Relaxed structures from a DFT study of AlCl3 adsorbed on fluorinated β-Ga2O3(010), with 2.9 terminal F and 8.7 bridging F per nm²

They can include metastable forms and reference structures, such as a clean host or a free molecule. Learned potentials proposed many of the starting structures, and made any amorphous part.

A slab (AlCl3F32Ga48O56), relaxed in r2SCAN+rVV10 with the first 48 atoms held:
140
Lattice="11.595 0 0 -2.9132 11.8541 0 0 0 31" pbc="T T F"
F 0.421 1.846 5.002
F 6.207 1.847 5.006
F 2.45 10.017 5.001
F 8.243 10.016 5
F 1.438 5.93 5.186
F 7.235 5.929 5.186
F 4.337 5.929 5.371
F 10.134 5.93 5.371
Ga 0.072 5.023 6.224
Ga 5.868 5.022 6.224
Ga 2.802 6.839 6.224
Ga 8.6 6.838 6.224
F 1.545 0.019 6.572
F 7.342 0.02 6.572
Ga 1.179 1.976 6.566
Ga 6.975 1.976 6.567
O 1.456 3.825 6.609
F 4.438 3.794 6.647
O 7.253 3.825 6.608
F 10.237 3.793 6.646
O 1.418 8.035 6.608
O 7.216 8.034 6.609
F -1.565 8.067 6.646
F 4.232 8.066 6.645
Ga 1.692 9.885 6.566
Ga 7.489 9.884 6.566
F 1.327 11.842 6.574
F 7.125 11.844 6.573
O 0.003 5.939 7.832
O 2.871 5.923 7.832
O 5.801 5.938 7.832
O 8.669 5.922 7.832
O 2.711 2.022 7.922
O 8.508 2.022 7.923
Ga 2.882 4.02 7.894
Ga 8.68 4.019 7.893
Ga -0.009 7.841 7.893
Ga 5.79 7.84 7.894
O 0.161 9.838 7.921
O 5.959 9.839 7.92
Ga 4.268 1.071 8.055
Ga 10.066 1.071 8.054
O 0.104 1.823 8.086
O 5.9 1.823 8.087
O 2.77 10.037 8.085
O 8.567 10.038 8.085
Ga -1.396 10.79 8.053
Ga 4.402 10.79 8.053
Ga 5.756 4.843 9.316
Ga -0.035 4.853 9.323
Ga 2.907 7.009 9.328
Ga 8.713 7.009 9.338
O 4.15 3.961 9.374
O 9.951 3.979 9.376
O -1.275 7.898 9.38
O 4.514 7.886 9.375
O 1.535 3.841 9.475
O 7.335 3.855 9.463
O 1.336 8.022 9.483
O 7.131 8.007 9.464
Ga 7.326 9.996 9.546
O 4.259 0.055 9.585
O 10.06 0.054 9.577
Ga 1.349 1.849 9.559
Ga 7.148 1.857 9.551
Ga 1.537 10.002 9.567
O -1.39 11.789 9.597
O 4.407 11.797 9.587
Ga 2.978 4.07 10.894
Ga 8.766 4.107 10.889
O 0.072 5.87 10.867
O 5.852 5.856 10.858
O 2.804 5.989 10.871
O 8.629 6.025 10.901
Ga -0.109 7.79 10.913
Ga 5.691 7.762 10.892
O 2.791 2.056 10.999
O 8.591 2.085 10.962
O 0.089 9.802 11.042
O 5.867 9.774 10.966
Ga 4.371 1.066 11.13
Ga 10.159 1.085 11.109
O 0.189 1.926 11.081
O 5.973 1.94 11.062
O 2.696 9.921 11.089
O 8.489 9.896 11.067
Ga -1.503 10.776 11.146
Ga 4.302 10.788 11.137
O 10.019 4.082 12.343
O 4.219 4.085 12.36
Ga 0.057 4.819 12.373
Ga 5.853 4.843 12.39
Ga 2.806 7.011 12.403
O -1.294 7.799 12.393
O 4.44 7.752 12.365
Ga 7.269 1.914 12.522
O 1.624 3.888 12.51
O 7.411 3.898 12.481
Ga 8.665 7.051 12.459
O 7.045 7.924 12.507
O 1.261 7.982 12.543
Ga 7.16 9.954 12.501
O 7.277 0.013 12.636
O 10.116 0.01 12.6
Ga 1.451 1.87 12.568
Ga 1.43 9.961 12.582
O 4.335 0.018 12.661
O -1.467 11.8 12.697
F 5.696 2.209 13.742
F -0.107 2.193 13.761
F 8.491 5.848 13.84
O 5.797 9.723 13.819
F 8.607 9.675 13.773
F 2.954 9.819 13.822
O 2.826 2.095 13.894
O 8.642 2.119 13.851
Ga 3.126 3.957 13.871
Ga 8.947 3.96 13.87
F 0.071 5.867 13.873
F 2.772 5.897 13.866
F 5.847 5.915 13.875
Ga 5.538 7.872 13.875
Ga -0.209 7.812 13.993
O 0.038 9.806 14.066
Ga 4.294 1.023 14.221
Ga 10.067 0.971 14.193
Ga -1.641 10.826 14.279
Ga 4.528 10.96 14.255
F -1.67 7.709 15.002
F 11.546 0.108 15.063
F 5.989 11.82 15.262
F 3.944 4.048 15.411
F 9.778 4.074 15.401
F 4.781 7.768 15.442
F 0.313 11.828 15.415
Cl 6.035 0.17 15.679
Cl 1.239 7.94 15.834
Al 0.38 10.031 16.003
F -1.382 10.189 16.059
Cl 1.071 10.451 17.94
